Relaxed point defects in Ti3O6B8N8 (P-3)

Each is one defect in a periodic cell, named by the atoms that it adds and removes. Nearby atoms may have rearranged, and its site needn't be the most stable one. Unless it was free, the lattice is the bulk crystal's, which may come from another functional.

One N vacancy (B48N47O36Ti18, net moment 1 μB), relaxed in r2SCAN:
149
Lattice="-7.5361 -4.351 0 7.5361 -4.351 0 0 0 23.2897" pbc="T T T"
Ti -0.021 -5.871 0.423
Ti -2.56 -1.534 0.425
Ti 2.47 -1.502 0.426
O 0.924 -7.306 1.181
O -1.767 -5.988 1.186
O 3.259 -5.985 1.178
O -4.299 -4.32 1.183
O 0.703 -4.309 1.202
O 5.747 -4.31 1.18
O 3.443 -2.955 1.181
O -1.57 -2.946 1.207
O 0.752 -1.655 1.198
Ti -2.544 -4.422 2.519
Ti 2.474 -4.412 2.51
Ti -0.045 -0.073 2.508
Ti -5.065 -2.969 2.686
Ti -0.041 -2.972 2.715
Ti 4.988 -2.969 2.689
O -0.913 -7.477 3.421
O -3.236 -5.826 3.42
O 1.788 -5.823 3.412
O -6.017 -4.309 3.412
O 4.035 -4.31 3.413
O -3.429 -3.127 3.419
O 1.6 -3.126 3.436
O -0.723 -1.472 3.431
O -1 -4.303 3.467
B -1.212 -7.916 6.37
B 1.298 -7.909 6.377
N -2.452 -7.161 6.378
N 0.026 -7.161 6.387
N 2.553 -7.185 6.381
B -4.979 -5.736 6.381
B -2.481 -5.739 6.364
B 0.054 -5.74 6.364
B 2.551 -5.736 6.375
B 5.069 -5.736 6.376
N -6.239 -5.011 6.403
N -3.697 -5.004 6.391
N 1.269 -5.003 6.388
N 3.809 -5.011 6.402
N 6.322 -5.009 6.395
B -3.73 -3.555 6.367
B 1.306 -3.554 6.37
B 3.81 -3.557 6.38
B -1.214 -3.549 6.356
N -2.456 -2.861 6.383
N 0.031 -2.861 6.375
N 2.558 -2.833 6.397
B 0.038 -1.384 6.377
N -1.228 -7.929 9.854
N 1.284 -7.929 9.856
B -2.484 -7.205 9.864
B 0.028 -7.205 9.863
B 2.54 -7.204 9.865
N -4.996 -5.754 9.856
N -2.484 -5.754 9.851
N 0.028 -5.754 9.851
N 2.54 -5.754 9.856
N 5.052 -5.754 9.856
B -6.252 -5.028 9.865
B -3.74 -5.028 9.864
B -1.228 -5.028 9.862
B 1.285 -5.028 9.863
B 3.796 -5.028 9.865
B 6.308 -5.029 9.864
N -3.74 -3.578 9.854
N -1.228 -3.578 9.85
N 1.284 -3.578 9.854
N 3.796 -3.578 9.856
B -2.484 -2.853 9.863
B 0.029 -2.853 9.863
B 2.541 -2.853 9.865
N 0.028 -1.403 9.856
B -1.241 -7.949 13.342
B 1.271 -7.949 13.342
N -2.497 -7.224 13.331
N 0.015 -7.224 13.331
N 2.527 -7.224 13.331
B -5.009 -5.773 13.341
B -2.497 -5.773 13.341
B 0.015 -5.773 13.341
B 2.527 -5.773 13.342
B 5.039 -5.773 13.341
N -6.265 -5.048 13.332
N -3.753 -5.048 13.332
N -1.241 -5.048 13.331
N 1.271 -5.048 13.331
N 3.783 -5.048 13.332
N 6.295 -5.048 13.332
B -3.753 -3.598 13.342
B -1.241 -3.598 13.341
B 1.271 -3.598 13.341
B 3.783 -3.598 13.342
N -2.497 -2.873 13.332
N 0.015 -2.873 13.331
N 2.527 -2.873 13.332
B 0.015 -1.422 13.342
N -1.252 -7.967 16.808
N 1.26 -7.968 16.806
B -2.508 -7.242 16.819
B 0.004 -7.243 16.82
B 2.516 -7.242 16.82
N -5.021 -5.792 16.822
N -2.509 -5.791 16.807
N 0.004 -5.792 16.822
N 2.515 -5.791 16.807
N 5.028 -5.792 16.822
B -6.278 -5.066 16.819
B -3.764 -5.066 16.82
B -1.253 -5.066 16.819
B 1.26 -5.066 16.82
B 3.771 -5.066 16.819
B 6.284 -5.066 16.82
N -3.764 -3.616 16.808
N -1.252 -3.617 16.806
N 1.26 -3.616 16.807
N 3.772 -3.617 16.806
B -2.508 -2.892 16.82
B 0.004 -2.891 16.819
B 2.516 -2.892 16.819
N 0.003 -1.44 16.806
O 0.898 -4.498 20.038
O -1.835 -3.009 20.044
O 0.822 -1.387 20.044
O 0.678 -7.367 20.055
O -1.697 -5.732 20.062
O 3.328 -5.735 20.053
O -4.121 -4.493 20.058
O 5.93 -4.496 20.062
O 3.187 -3.016 20.061
Ti -0.036 -5.868 20.719
Ti -2.555 -1.514 20.721
Ti 2.476 -1.511 20.722
Ti -2.546 -4.403 20.921
Ti 2.46 -4.419 20.917
Ti -0.03 -0.073 20.92
O -0.837 -7.176 22.285
O -3.529 -5.904 22.285
O 1.472 -5.878 22.276
O -5.804 -4.549 22.284
O -0.794 -4.51 22.284
O 4.25 -4.518 22.283
O -3.318 -2.812 22.283
O 1.675 -2.846 22.284
O -0.999 -1.541 22.285
Ti -5.066 -2.964 23.042
Ti -0.039 -2.966 23.009
Ti 4.985 -2.968 23.009
